Relaxed structures from a DFT study of Mo(CH3C(CH2)(CH3)N)((CH3)3CN)(N(CH3)2)2 adsorbed on Mo(110)

They can include metastable forms and reference structures, such as a clean host or a free molecule. Learned potentials proposed many of the starting structures, and made any amorphous part.

A slab (C12H29Mo101N4), relaxed in rev-vdW-DF2 with the first 50 atoms held:
146
Lattice="13.6343 0 0 -4.5448 12.8545 0 0 0 27.5" pbc="T T F"
Mo 0 0 6
Mo 2.727 0 6
Mo 5.454 0 6
Mo 8.181 0 6
Mo 10.907 0 6
Mo -0.909 2.571 6
Mo 1.818 2.571 6
Mo 4.545 2.571 6
Mo 7.272 2.571 6
Mo 9.998 2.571 6
Mo -1.818 5.142 6
Mo 0.909 5.142 6
Mo 3.636 5.142 6
Mo 6.363 5.142 6
Mo 9.089 5.142 6
Mo -2.727 7.713 6
Mo 0 7.713 6
Mo 2.727 7.713 6
Mo 5.454 7.713 6
Mo 8.181 7.713 6
Mo -3.636 10.284 6
Mo -0.909 10.284 6
Mo 1.818 10.284 6
Mo 4.545 10.284 6
Mo 7.272 10.284 6
Mo 0.909 1.286 8.226
Mo 3.636 1.286 8.226
Mo 6.363 1.286 8.226
Mo 9.089 1.286 8.226
Mo 11.816 1.286 8.226
Mo 0 3.856 8.226
Mo 2.727 3.856 8.226
Mo 5.454 3.856 8.226
Mo 8.181 3.856 8.226
Mo 10.907 3.856 8.226
Mo -0.909 6.427 8.226
Mo 1.818 6.427 8.226
Mo 4.545 6.427 8.226
Mo 7.272 6.427 8.226
Mo 9.999 6.427 8.226
Mo -1.818 8.998 8.226
Mo 0.909 8.998 8.226
Mo 3.636 8.998 8.226
Mo 6.363 8.998 8.226
Mo 9.089 8.998 8.226
Mo -2.727 11.569 8.226
Mo 0 11.569 8.226
Mo 2.727 11.569 8.226
Mo 5.454 11.569 8.226
Mo 8.181 11.569 8.226
Mo 5.423 0.01 10.448
Mo 10.907 -0.001 10.443
Mo -1.811 5.143 10.447
Mo 6.365 5.148 10.45
Mo 9.098 5.135 10.443
Mo 0.002 7.711 10.447
Mo -0.904 10.271 10.449
Mo 1.82 10.291 10.447
Mo -1.833 12.841 10.425
Mo 8.164 0.004 10.457
Mo 13.631 -0.001 10.45
Mo 1.833 2.549 10.465
Mo -0.903 2.58 10.45
Mo 4.558 2.575 10.524
Mo 7.26 2.582 10.495
Mo 10.002 2.579 10.451
Mo 0.925 5.132 10.461
Mo 3.651 5.129 10.488
Mo -2.725 7.706 10.459
Mo 2.723 7.714 10.451
Mo 5.447 7.722 10.451
Mo 8.182 7.715 10.451
Mo 4.541 10.29 10.451
Mo 7.271 10.283 10.459
Mo 9.994 10.273 10.459
Mo 7.301 6.449 12.539
Mo -2.742 11.527 12.543
Mo 0.869 1.318 12.596
Mo 9.217 1.252 12.597
Mo 11.873 1.25 12.572
Mo 8.159 3.816 12.633
Mo 10.868 3.841 12.633
Mo 0.003 3.877 12.566
Mo -0.922 6.421 12.596
Mo 9.993 6.427 12.575
Mo 1.783 6.467 12.582
Mo 4.558 6.501 12.595
Mo -1.815 8.97 12.588
Mo 0.909 9.002 12.6
Mo 3.63 9.029 12.578
Mo 6.373 9.031 12.587
Mo 9.083 8.992 12.603
Mo 0.024 11.532 12.556
Mo 2.74 11.607 12.597
Mo 5.463 11.573 12.599
Mo 8.175 11.552 12.599
Mo 3.575 1.155 12.717
Mo 6.392 1.346 12.745
Mo 2.751 3.915 12.719
Mo 5.457 3.921 12.783
N 6.78 2.91 14.258
C 9.247 2.93 14.382
N 3.909 4.003 14.471
H 9.445 1.813 14.552
Mo 4.79 2.143 14.734
H 4.132 6.872 14.707
N 2.807 1.137 14.865
H 10.13 3.404 14.878
H -2.722 12.092 14.95
H 0.661 1.348 14.968
H 1.606 2.88 15.033
H 7.893 5.394 14.954
H 1.928 5.96 15.004
H 2.457 12.572 14.968
H 5.645 5.947 15.15
C 7.941 3.203 15.21
H -0.936 12.036 15.175
C 1.61 1.829 15.342
C -1.838 12.621 15.39
C 4.618 6.184 15.453
C 3.761 4.931 15.649
H 1.202 11.484 15.633
C 7.911 4.637 15.757
C 1.77 12.421 15.826
C 2.317 5.402 15.877
N 5.436 0.703 15.989
H 8.056 1.226 16.13
H 1.626 4.572 16.071
H 1.527 1.773 16.449
C 7.972 2.275 16.43
H 7.039 4.788 16.407
H 8.819 4.82 16.353
H 4.655 6.801 16.366
H -2.014 12.622 16.484
H 2.283 6.088 16.739
H 2.394 12.248 16.726
H 5.217 3.761 16.807
C 4.208 4.194 16.922
H 8.862 2.531 17.027
H 7.084 2.402 17.064
H 3.497 3.392 17.168
C 4.9 0.725 17.341
H 4.061 1.429 17.434
H -0.011 12.58 17.644
H 4.242 4.88 17.784
H 5.675 1.022 18.078

A slab (C12H29Mo101N4), relaxed in rev-vdW-DF2 with the first 50 atoms held:
146
Lattice="13.6343 0 0 -4.5448 12.8545 0 0 0 27.5" pbc="T T F"
Mo 0 0 6
Mo 2.727 0 6
Mo 5.454 0 6
Mo 8.181 0 6
Mo 10.907 0 6
Mo -0.909 2.571 6
Mo 1.818 2.571 6
Mo 4.545 2.571 6
Mo 7.272 2.571 6
Mo 9.998 2.571 6
Mo -1.818 5.142 6
Mo 0.909 5.142 6
Mo 3.636 5.142 6
Mo 6.363 5.142 6
Mo 9.089 5.142 6
Mo -2.727 7.713 6
Mo 0 7.713 6
Mo 2.727 7.713 6
Mo 5.454 7.713 6
Mo 8.181 7.713 6
Mo -3.636 10.284 6
Mo -0.909 10.284 6
Mo 1.818 10.284 6
Mo 4.545 10.284 6
Mo 7.272 10.284 6
Mo 0.909 1.286 8.226
Mo 3.636 1.286 8.226
Mo 6.363 1.286 8.226
Mo 9.089 1.286 8.226
Mo 11.816 1.286 8.226
Mo 0 3.856 8.226
Mo 2.727 3.856 8.226
Mo 5.454 3.856 8.226
Mo 8.181 3.856 8.226
Mo 10.907 3.856 8.226
Mo -0.909 6.427 8.226
Mo 1.818 6.427 8.226
Mo 4.545 6.427 8.226
Mo 7.272 6.427 8.226
Mo 9.999 6.427 8.226
Mo -1.818 8.998 8.226
Mo 0.909 8.998 8.226
Mo 3.636 8.998 8.226
Mo 6.363 8.998 8.226
Mo 9.089 8.998 8.226
Mo -2.727 11.569 8.226
Mo 0 11.569 8.226
Mo 2.727 11.569 8.226
Mo 5.454 11.569 8.226
Mo 8.181 11.569 8.226
Mo 5.414 0.009 10.45
Mo 10.904 0 10.442
Mo -0.899 2.574 10.447
Mo 10.003 2.575 10.446
Mo 6.367 5.147 10.445
Mo 0.004 7.705 10.449
Mo -0.907 10.273 10.448
Mo 1.817 10.292 10.443
Mo 9.99 10.267 10.446
Mo -1.84 12.85 10.435
Mo 9.078 12.85 10.44
Mo 8.158 0.006 10.454
Mo 1.833 2.543 10.457
Mo 4.557 2.575 10.528
Mo 7.256 2.576 10.495
Mo -1.814 5.138 10.457
Mo 0.93 5.127 10.468
Mo 3.652 5.131 10.486
Mo 9.089 5.136 10.453
Mo -2.722 7.705 10.459
Mo 2.721 7.715 10.451
Mo 5.451 7.722 10.451
Mo 8.187 7.714 10.453
Mo 4.54 10.289 10.451
Mo 7.265 10.279 10.455
Mo -2.718 11.531 12.534
Mo 11.886 1.249 12.582
Mo 9.194 1.268 12.59
Mo 8.196 3.835 12.628
Mo 10.898 3.844 12.608
Mo 0.03 3.853 12.574
Mo -0.921 6.431 12.596
Mo 10 6.436 12.587
Mo 1.779 6.473 12.603
Mo 4.576 6.504 12.571
Mo 7.32 6.452 12.553
Mo -1.808 8.979 12.588
Mo 0.914 9.01 12.591
Mo 3.63 9.038 12.575
Mo 6.374 9.026 12.583
Mo 9.083 8.996 12.595
Mo 0.041 11.559 12.568
Mo 2.733 11.618 12.589
Mo 5.453 11.579 12.6
Mo 8.154 11.556 12.579
Mo 0.874 1.304 12.652
Mo 6.36 1.325 12.731
Mo 2.771 3.913 12.712
Mo 3.567 1.202 12.777
Mo 5.501 3.934 12.755
N 6.648 2.723 14.32
C 9.115 2.826 14.427
N 1.954 0.981 14.483
H 9.449 1.731 14.531
N 3.898 4.193 14.463
H -2.207 11.688 14.569
H 4.48 7.038 14.686
Mo 4.711 2.361 14.789
H 2.193 6.56 14.804
H 9.949 3.344 14.95
H 1.015 12.163 14.956
H 1.599 2.982 15.116
C -2.657 12.534 15.158
C 7.812 2.924 15.277
H 7.796 5.112 15.284
H 5.756 5.953 15.373
C 1.537 1.959 15.51
H 1.509 5.05 15.524
C 4.731 6.314 15.505
H -3.691 12.278 15.452
C 3.714 5.176 15.595
C 2.31 5.795 15.61
H 7.821 0.822 15.833
H 0.489 1.777 15.817
C 7.748 4.273 15.997
C 0.751 12.376 16.006
H -2.02 12.536 16.062
N 4.802 0.882 16.159
C 7.836 1.806 16.326
H -0.003 11.634 16.34
H 2.167 1.862 16.417
H 4.69 6.948 16.407
H 2.161 6.367 16.542
H 6.83 4.359 16.593
H 1.661 12.212 16.617
H 8.605 4.365 16.683
H 8.765 1.889 16.912
C 3.903 4.451 16.934
H 6.982 1.879 17.012
H 4.872 3.925 16.968
H 3.089 3.733 17.106
C 4.496 1.088 17.571
H 4.113 2.091 17.781
H 3.895 5.169 17.768
H 3.738 0.358 17.917
H 5.398 0.93 18.197

A slab (C12H29Mo101N4), relaxed in rev-vdW-DF2 with the first 50 atoms held:
146
Lattice="13.6343 0 0 -4.5448 12.8545 0 0 0 27.5" pbc="T T F"
Mo 0 0 6
Mo 2.727 0 6
Mo 5.454 0 6
Mo 8.181 0 6
Mo 10.907 0 6
Mo -0.909 2.571 6
Mo 1.818 2.571 6
Mo 4.545 2.571 6
Mo 7.272 2.571 6
Mo 9.998 2.571 6
Mo -1.818 5.142 6
Mo 0.909 5.142 6
Mo 3.636 5.142 6
Mo 6.363 5.142 6
Mo 9.089 5.142 6
Mo -2.727 7.713 6
Mo 0 7.713 6
Mo 2.727 7.713 6
Mo 5.454 7.713 6
Mo 8.181 7.713 6
Mo -3.636 10.284 6
Mo -0.909 10.284 6
Mo 1.818 10.284 6
Mo 4.545 10.284 6
Mo 7.272 10.284 6
Mo 0.909 1.286 8.226
Mo 3.636 1.286 8.226
Mo 6.363 1.286 8.226
Mo 9.089 1.286 8.226
Mo 11.816 1.286 8.226
Mo 0 3.856 8.226
Mo 2.727 3.856 8.226
Mo 5.454 3.856 8.226
Mo 8.181 3.856 8.226
Mo 10.907 3.856 8.226
Mo -0.909 6.427 8.226
Mo 1.818 6.427 8.226
Mo 4.545 6.427 8.226
Mo 7.272 6.427 8.226
Mo 9.999 6.427 8.226
Mo -1.818 8.998 8.226
Mo 0.909 8.998 8.226
Mo 3.636 8.998 8.226
Mo 6.363 8.998 8.226
Mo 9.089 8.998 8.226
Mo -2.727 11.569 8.226
Mo 0 11.569 8.226
Mo 2.727 11.569 8.226
Mo 5.454 11.569 8.226
Mo 8.181 11.569 8.226
Mo 7.263 2.574 10.443
Mo 9.997 2.558 10.448
Mo 6.368 5.146 10.447
Mo 0.014 7.724 10.434
Mo 2.732 7.729 10.436
Mo 0.002 0.008 10.454
Mo 2.725 0.004 10.458
Mo 5.446 0.002 10.457
Mo 1.792 2.582 10.471
Mo 4.53 2.574 10.454
Mo 12.695 2.568 10.453
Mo -1.812 5.146 10.471
Mo 0.899 5.138 10.484
Mo 3.629 5.143 10.453
Mo 9.115 5.127 10.459
Mo -2.708 7.702 10.465
Mo 5.46 7.708 10.457
Mo 8.207 7.695 10.469
Mo -3.635 10.287 10.451
Mo -0.916 10.284 10.458
Mo 1.818 10.289 10.455
Mo 4.55 10.286 10.461
Mo 7.277 10.275 10.453
Mo 6.369 12.839 10.457
Mo 3.631 12.852 10.457
Mo 9.059 1.233 12.527
Mo 11.855 1.226 12.595
Mo 0.917 1.318 12.591
Mo 3.63 1.302 12.604
Mo 6.336 1.278 12.591
Mo 5.466 3.85 12.585
Mo 8.121 3.85 12.564
Mo 2.782 3.892 12.643
Mo 1.857 6.444 12.592
Mo 4.581 6.439 12.578
Mo 7.276 6.427 12.582
Mo -1.792 9.003 12.579
Mo 0.924 9.002 12.572
Mo 3.638 9.017 12.579
Mo 6.37 9.008 12.595
Mo 9.092 9.024 12.569
Mo 5.456 11.544 12.6
Mo -2.719 11.581 12.586
Mo 0.002 11.587 12.601
Mo 2.713 11.568 12.602
Mo 8.195 11.552 12.596
Mo 10.823 3.78 12.704
Mo -0.047 3.885 12.717
Mo -0.884 6.444 12.677
Mo 10.078 6.438 12.78
N -0.115 5.278 14.385
C 2.387 5.388 14.501
H 2.793 4.322 14.626
H 11.372 1.163 14.831
N 10.784 3.221 14.858
N 10.14 6.705 14.944
H 3.168 5.959 15.039
H 12.719 2.355 15.116
H 8.711 3.693 15.072
Mo 11.611 5.128 15.052
H -1.939 8.153 15.13
H 9.109 1.957 15.199
H 8.337 5.589 15.184
C 11.664 2.138 15.325
C 1.067 5.448 15.317
H 1.056 7.627 15.32
H 10.032 8.8 15.325
H 8.184 7.339 15.442
C 9.461 2.98 15.452
C 10.693 7.937 15.541
C 8.843 6.465 15.611
H 1.192 3.33 15.794
C 0.97 6.796 16.04
C 1.104 4.292 16.328
H 11.541 1.95 16.407
H 9.501 3.072 16.555
H 0.008 6.885 16.563
H 10.785 7.828 16.639
H 8.97 6.323 16.694
N 11.654 5.126 16.848
H 1.782 6.895 16.777
H 0.2 4.274 16.943
H 1.984 4.403 16.98
H 9.361 4.835 18.304
C 11.542 5.031 18.293
H 11.007 2.911 18.366
H -0.868 3.208 18.383
H 9.946 6.506 18.562
H -1.204 6.999 18.631
C 11.796 3.576 18.743
H -0.028 5.662 18.692
C 10.142 5.446 18.779
C -1.052 5.958 18.952
H 11.792 3.52 19.842
H 10.073 5.306 19.869
H -1.157 5.915 20.047
